Relaxed surfaces of SrNb2O4 (Pbcm)

Miller indices refer to the conventional cell with roughly a = 5.1 Å, b = 12.6 Å, c = 5.9 Å. A slab's termination, or an adsorbate's site, needn't be the most stable one. Unless it was free, the lattice is the bulk crystal's, which may come from another functional.

A (010) slab (8 Nb, 16 O and 4 Sr atoms), relaxed in RPBE:
28
Lattice="5.1539 0 0 0 5.9533 0 0 0 27.9976" pbc="T T F"
Sr 4.246 1.488 7.911
O 5.085 0.01 9.533
O 2.534 1.488 9.519
O 5.085 2.967 9.533
O 2.531 4.465 9.593
Nb 0.809 1.488 10.812
Nb 3.364 2.987 10.837
Nb 0.817 4.465 10.809
Nb 3.364 5.943 10.837
O 2.518 1.488 12.107
O 2.497 4.465 12.136
O 5.113 0.011 12.158
O 5.113 2.966 12.158
Sr 4.124 4.465 13.938
Sr 1.03 1.488 14.06
O 0.041 2.988 15.84
O 0.041 5.942 15.84
O 2.657 1.488 15.862
O 2.636 4.465 15.891
Nb 1.79 0.01 17.161
Nb 4.337 1.488 17.189
Nb 1.79 2.966 17.161
Nb 4.345 4.465 17.185
O 2.623 1.488 18.405
O 0.069 2.986 18.465
O 2.62 4.465 18.479
O 0.069 5.944 18.465
Sr 0.908 4.465 20.087

A (010) slab with H added as an adsorbate (1 H, 8 Nb, 16 O and 4 Sr atoms), relaxed in RPBE with the first 19 atoms held:
29
Lattice="5.1539 0 0 0 5.9533 0 0 0 27.9976" pbc="T T F"
Sr 4.246 1.488 6.661
O 5.085 0.01 8.283
O 2.534 1.488 8.269
O 5.085 2.967 8.283
O 2.531 4.465 8.343
Nb 0.809 1.488 9.562
Nb 3.364 2.987 9.587
Nb 0.817 4.465 9.559
Nb 3.364 5.943 9.587
O 5.113 0.011 10.908
O 2.518 1.488 10.857
O 5.113 2.966 10.908
O 2.497 4.465 10.886
Sr 4.124 4.465 12.688
Sr 1.03 1.488 12.81
O 2.657 1.488 14.612
O 0.041 2.988 14.59
O 2.636 4.465 14.641
O 0.041 5.942 14.59
Nb 1.785 0.005 15.905
Nb 4.338 1.488 15.938
Nb 1.786 2.971 15.903
Nb 4.337 4.465 15.944
O 2.622 1.489 17.116
O 0.087 2.999 17.176
O 2.588 4.465 17.153
O 0.086 5.931 17.176
Sr 0.912 4.459 19.105
H 3.565 4.459 20.045

A (010) slab with H added as an adsorbate (1 H, 8 Nb, 16 O and 4 Sr atoms, net moment 0.2 μB), relaxed in RPBE with the first 19 atoms held:
29
Lattice="5.1539 0 0 0 5.9533 0 0 0 27.9976" pbc="T T F"
Sr 4.246 1.488 6.661
O 5.085 0.01 8.283
O 2.534 1.488 8.269
O 5.085 2.967 8.283
O 2.531 4.465 8.343
Nb 0.809 1.488 9.562
Nb 3.364 2.987 9.587
Nb 0.817 4.465 9.559
Nb 3.364 5.943 9.587
O 5.113 0.011 10.908
O 2.518 1.488 10.857
O 5.113 2.966 10.908
O 2.497 4.465 10.886
Sr 4.124 4.465 12.688
Sr 1.03 1.488 12.81
O 2.657 1.488 14.612
O 0.041 2.988 14.59
O 2.636 4.465 14.641
O 0.041 5.942 14.59
Nb 4.38 1.488 15.923
Nb 1.768 3 15.908
Nb 4.334 4.465 15.944
Nb 1.767 5.93 15.908
O 0.071 2.986 17.215
O 2.585 4.465 17.23
O 0.072 5.943 17.215
O 2.646 1.488 17.259
H 2.724 1.492 18.234
Sr 0.82 4.465 18.977
